Relaxed surfaces of CsW7Ti2N36Si18 (P-6m2)

Miller indices refer to the conventional cell with roughly a = 8.7 Å, c = 12.6 Å. A slab's termination, or an adsorbate's site, needn't be the most stable one. Unless it was free, the lattice is the bulk crystal's, which may come from another functional.

A (0001) slab with O added as an adsorbate (2 Cs, 72 N, 1 O, 36 Si, 4 Ti and 14 W atoms, net moment 0.8 μB), relaxed in r2SCAN with the first 73 atoms held:
129
Lattice="8.7088 0 0 0 15.0841 0 0 0 29.4211" pbc="T T F"
Cs 0 15.068 7.231
N 1.442 0.831 9.974
N 4.354 0.836 9.987
N 7.266 0.831 9.974
N 0 3.343 9.992
N 2.902 3.347 9.982
N 5.807 3.347 9.982
N 1.449 5.861 9.987
N 4.354 5.863 9.97
N 7.26 5.861 9.987
N 0 8.382 9.984
N 2.901 8.383 9.973
N 5.807 8.383 9.973
N 1.45 10.9 9.988
N 4.354 10.903 9.995
N 7.259 10.9 9.988
N 0 13.42 9.979
N 2.9 13.413 10
N 5.809 13.413 10
Si 0 1.686 10.525
Si 2.91 1.682 10.517
Si 5.799 1.682 10.517
Si 1.455 4.191 10.51
Si 4.354 4.189 10.499
Si 7.254 4.191 10.51
Si 0 6.706 10.501
Si 2.902 6.704 10.467
Si 5.806 6.704 10.467
Si 1.448 9.218 10.5
Si 4.354 9.219 10.472
Si 7.26 9.218 10.5
Si 0 11.721 10.52
Si 2.902 11.728 10.521
Si 5.807 11.728 10.521
Si 1.459 14.242 10.531
Si 4.354 14.25 10.529
Si 7.249 14.242 10.531
N 0 1.669 12.235
N 2.885 1.663 12.233
N 5.823 1.663 12.233
N 1.47 4.173 12.23
N 4.354 4.201 12.222
N 7.239 4.173 12.23
N 0 6.728 12.225
N 2.901 6.703 12.2
N 5.808 6.703 12.2
N 1.464 9.215 12.225
N 4.354 9.224 12.205
N 7.245 9.215 12.225
N 2.881 11.727 12.24
N 5.828 11.727 12.24
N 0 11.756 12.237
N 1.448 14.248 12.24
N 7.261 14.248 12.24
N 4.354 14.269 12.246
W 2.912 5.025 13.447
W 5.797 5.025 13.447
W 4.354 7.542 13.437
W 1.453 7.552 13.446
W 7.256 7.552 13.446
W 0 0 13.485
W 2.901 0.01 13.475
W 5.807 0.01 13.475
W 1.459 2.508 13.468
Ti 4.354 2.514 13.461
W 7.25 2.508 13.468
Ti 0 5.028 13.452
Ti 0 10.056 13.46
W 2.895 10.05 13.453
W 5.814 10.05 13.453
W 1.442 12.567 13.474
Ti 4.354 12.57 13.469
W 7.267 12.567 13.474
N 7.214 9.191 14.529
N 0 1.682 14.714
N 2.888 1.67 14.69
N 5.82 1.67 14.691
N 1.475 4.182 14.673
N 4.353 4.215 14.673
N 7.235 4.189 14.676
N 0.004 6.749 14.675
N 2.905 6.707 14.681
N 5.8 6.701 14.684
N 1.47 9.196 14.678
N 4.348 9.216 14.681
N 2.888 11.711 14.687
N 5.844 11.709 14.691
N 8.702 11.752 14.695
N 1.455 14.245 14.716
N 7.255 14.245 14.718
N 4.354 14.271 14.69
Si 2.906 1.679 16.425
Si 5.805 1.679 16.426
Si 1.452 4.203 16.406
Si 4.356 4.199 16.408
Si 7.256 4.204 16.41
Si 2.902 6.712 16.42
Si 5.82 6.74 16.422
Si 8.695 6.751 16.419
Si 1.42 9.214 16.423
Si 4.386 9.214 16.412
Si 2.904 11.72 16.42
Si 5.837 11.695 16.434
Si 8.69 11.7 16.441
Si 4.36 14.239 16.423
Si 0 1.68 16.454
Si 1.452 14.238 16.457
Si 7.258 14.238 16.46
N 1.454 0.839 16.937
N 4.356 0.837 16.924
N 7.257 0.839 16.939
N 0 3.365 16.913
N 2.905 3.36 16.913
N 5.805 3.36 16.915
N 1.447 5.878 16.896
N 4.359 5.878 16.916
N 7.257 5.88 16.908
N 2.91 8.388 16.913
N 1.453 10.887 16.922
N 4.361 10.882 16.924
N 0.003 13.399 16.933
N 2.908 13.398 16.923
N 5.805 13.394 16.917
N 0.012 8.385 16.988
N 5.788 8.376 16.974
N 7.265 10.897 16.993
Si 7.267 9.22 17.646
O 7.152 9.171 19.197
Cs 4.749 8.443 20.105

A (0001) slab (2 Cs, 72 N, 36 Si, 4 Ti and 14 W atoms, net moment 0.8 μB), relaxed in r2SCAN with the first 73 atoms held:
128
Lattice="8.7088 0 0 0 15.0841 0 0 0 29.4211" pbc="T T F"
Cs 0 15.068 7.231
N 1.442 0.831 9.974
N 4.354 0.836 9.987
N 7.266 0.831 9.974
N 0 3.343 9.992
N 2.902 3.347 9.982
N 5.807 3.347 9.982
N 1.449 5.861 9.987
N 4.354 5.863 9.97
N 7.26 5.861 9.987
N 0 8.382 9.984
N 2.901 8.383 9.973
N 5.807 8.383 9.973
N 1.45 10.9 9.988
N 4.354 10.903 9.995
N 7.259 10.9 9.988
N 0 13.42 9.979
N 2.9 13.413 10
N 5.809 13.413 10
Si 0 1.686 10.525
Si 2.91 1.682 10.517
Si 5.799 1.682 10.517
Si 1.455 4.191 10.51
Si 4.354 4.189 10.499
Si 7.254 4.191 10.51
Si 0 6.706 10.501
Si 2.902 6.704 10.467
Si 5.806 6.704 10.467
Si 1.448 9.218 10.5
Si 4.354 9.219 10.472
Si 7.26 9.218 10.5
Si 0 11.721 10.52
Si 2.902 11.728 10.521
Si 5.807 11.728 10.521
Si 1.459 14.242 10.531
Si 4.354 14.25 10.529
Si 7.249 14.242 10.531
N 0 1.669 12.235
N 2.885 1.663 12.233
N 5.823 1.663 12.233
N 1.47 4.173 12.23
N 4.354 4.201 12.222
N 7.239 4.173 12.23
N 0 6.728 12.225
N 2.901 6.703 12.2
N 5.808 6.703 12.2
N 1.464 9.215 12.225
N 4.354 9.224 12.205
N 7.245 9.215 12.225
N 2.881 11.727 12.24
N 5.828 11.727 12.24
N 0 11.756 12.237
N 1.448 14.248 12.24
N 7.261 14.248 12.24
N 4.354 14.269 12.246
W 2.912 5.025 13.447
W 5.797 5.025 13.447
W 4.354 7.542 13.437
W 1.453 7.552 13.446
W 7.256 7.552 13.446
W 0 0 13.485
W 2.901 0.01 13.475
W 5.807 0.01 13.475
W 1.459 2.508 13.468
Ti 4.354 2.514 13.461
W 7.25 2.508 13.468
Ti 0 5.028 13.452
Ti 0 10.056 13.46
W 2.895 10.05 13.453
W 5.814 10.05 13.453
W 1.442 12.567 13.474
Ti 4.354 12.57 13.469
W 7.267 12.567 13.474
N 7.224 9.197 14.558
N 0 1.682 14.716
N 2.892 1.673 14.695
N 5.818 1.673 14.696
N 1.47 4.186 14.679
N 4.354 4.215 14.681
N 7.236 4.191 14.682
N 0.006 6.744 14.68
N 2.907 6.707 14.679
N 5.8 6.707 14.684
N 1.467 9.197 14.686
N 4.354 9.211 14.686
N 2.887 11.71 14.693
N 5.841 11.711 14.696
N 8.701 11.747 14.7
N 1.454 14.246 14.719
N 7.256 14.246 14.72
N 4.353 14.267 14.694
Si 0 1.678 16.45
Si 2.906 1.677 16.421
Si 5.803 1.677 16.422
Si 1.452 4.191 16.4
Si 4.354 4.185 16.402
Si 7.256 4.192 16.404
Si 2.896 6.703 16.391
Si 5.819 6.712 16.394
Si 8.703 6.721 16.397
Si 1.436 9.223 16.404
Si 4.366 9.228 16.396
Si 2.901 11.73 16.415
Si 5.815 11.722 16.416
Si 8.705 11.722 16.425
Si 4.356 14.246 16.419
Si 1.452 14.245 16.453
Si 7.257 14.244 16.455
N 1.453 0.841 16.946
N 4.354 0.839 16.935
N 7.256 0.841 16.947
N 0 3.363 16.925
N 2.904 3.36 16.929
N 5.805 3.36 16.931
N 1.453 5.874 16.914
N 4.355 5.879 16.937
N 7.255 5.878 16.924
N 2.912 8.379 16.934
N 1.449 10.886 16.938
N 4.358 10.883 16.933
N 0.002 13.404 16.944
N 2.906 13.401 16.932
N 5.802 13.401 16.929
N 0.029 8.367 16.998
N 5.768 8.359 17.003
N 7.259 10.919 17.002
Si 7.266 9.223 17.412
Cs 4.297 7.546 19.727
